Relaxed crystal structures

Ag5IF4 (C2/m), relaxed in r2SCAN:
{"group": "C2/m", "cell": {"a": 9.728, "b": 4.047, "c": 9.718, "beta": 120.06}, "sites": [["Ag", "2a", 0, 0, 0], ["Ag", "4i", 0.21, 0, 0.8374], ["Ag", "4i", 0.3592, 0, 0.6254], ["I", "2c", 0, 0, 0.5], ["F", "4i", 0.1731, 0, 0.2565], ["F", "4i", 0.3985, 0, 0.109]]}

Ag15MoI2F12 (C2/m), relaxed in r2SCAN:
{"group": "C2/m", "cell": {"a": 11.735, "b": 9.648, "c": 9.996, "beta": 116.83}, "sites": [["Ag", "2a", 0, 0, 0], ["Ag", "4g", 0, 0.3596, 0], ["Ag", "4i", 0.1746, 0, 0.8123], ["Ag", "8j", 0.1749, 0.3104, 0.8019], ["Ag", "4i", 0.2621, 0, 0.5402], ["Ag", "8j", 0.4359, 0.3547, 0.7214], ["Mo", "2c", 0, 0, 0.5], ["I", "4h", 0, 0.2906, 0.5], ["F", "4i", 0.249, 0, 0.2985], ["F", "8j", 0.1731, 0.3387, 0.2681], ["F", "4i", 0.349, 0, 0.0462], ["F", "8j", 0.3683, 0.3211, 0.0156]]}

Ag14RhI3F12 (C2/m), relaxed in r2SCAN:
{"group": "C2/m", "cell": {"a": 9.789, "b": 11.996, "c": 9.511, "beta": 118.05}, "sites": [["Rh", "2a", 0, 0, 0], ["Ag", "4g", 0, 0.3374, 0], ["Ag", "4i", 0.2112, 0, 0.8494], ["Ag", "8j", 0.2095, 0.3317, 0.846], ["Ag", "4i", 0.3471, 0, 0.6209], ["Ag", "8j", 0.3525, 0.3323, 0.6223], ["I", "2c", 0, 0, 0.5], ["I", "4h", 0, 0.3345, 0.5], ["F", "4i", 0.1727, 0, 0.2459], ["F", "8j", 0.1888, 0.3327, 0.2525], ["F", "4i", 0.4178, 0, 0.1239], ["F", "8j", 0.4233, 0.3379, 0.1102]]}

Ag14RhI3F12 (C2/m), relaxed in r2SCANh:
{"group": "C2/m", "cell": {"a": 9.76, "b": 11.938, "c": 9.657, "beta": 118.52}, "sites": [["Rh", "2a", 0, 0, 0], ["Ag", "4g", 0, 0.3364, 0], ["Ag", "4i", 0.2049, 0, 0.8414], ["Ag", "8j", 0.2065, 0.3333, 0.8383], ["Ag", "4i", 0.3545, 0, 0.6268], ["Ag", "8j", 0.3603, 0.332, 0.6278], ["I", "2c", 0, 0, 0.5], ["I", "4h", 0, 0.3347, 0.5], ["F", "4i", 0.1692, 0, 0.249], ["F", "8j", 0.1847, 0.3328, 0.2543], ["F", "4i", 0.4099, 0, 0.1119], ["F", "8j", 0.4128, 0.3359, 0.1023]]}

Ag18TcOI4F16 (P2/m), relaxed in r2SCAN:
{"group": "P2/m", "cell": {"a": 10.128, "b": 8.673, "c": 9.587, "beta": 124.25}, "sites": [["Tc", "1a", 0, 0, 0], ["O", "1b", 0, 0.5, 0], ["Ag", "2j", 0.5, 0.2707, 0], ["Ag", "2m", 0.2604, 0, 0.8293], ["Ag", "2n", 0.063, 0.5, 0.8154], ["Ag", "4o", 0.7659, 0.3373, 0.8266], ["Ag", "2m", 0.383, 0, 0.6237], ["Ag", "2n", 0.4364, 0.5, 0.6906], ["Ag", "4o", 0.8461, 0.246, 0.5832], ["I", "1c", 0, 0, 0.5], ["I", "1f", 0, 0.5, 0.5], ["I", "2l", 0.5, 0.2322, 0.5], ["F", "2m", 0.1808, 0, 0.2332], ["F", "2n", 0.2448, 0.5, 0.3964], ["F", "4o", 0.6737, 0.2551, 0.2782], ["F", "2m", 0.4286, 0, 0.099], ["F", "2n", 0.3427, 0.5, 0.0308], ["F", "4o", 0.9082, 0.1591, 0.0653]]}
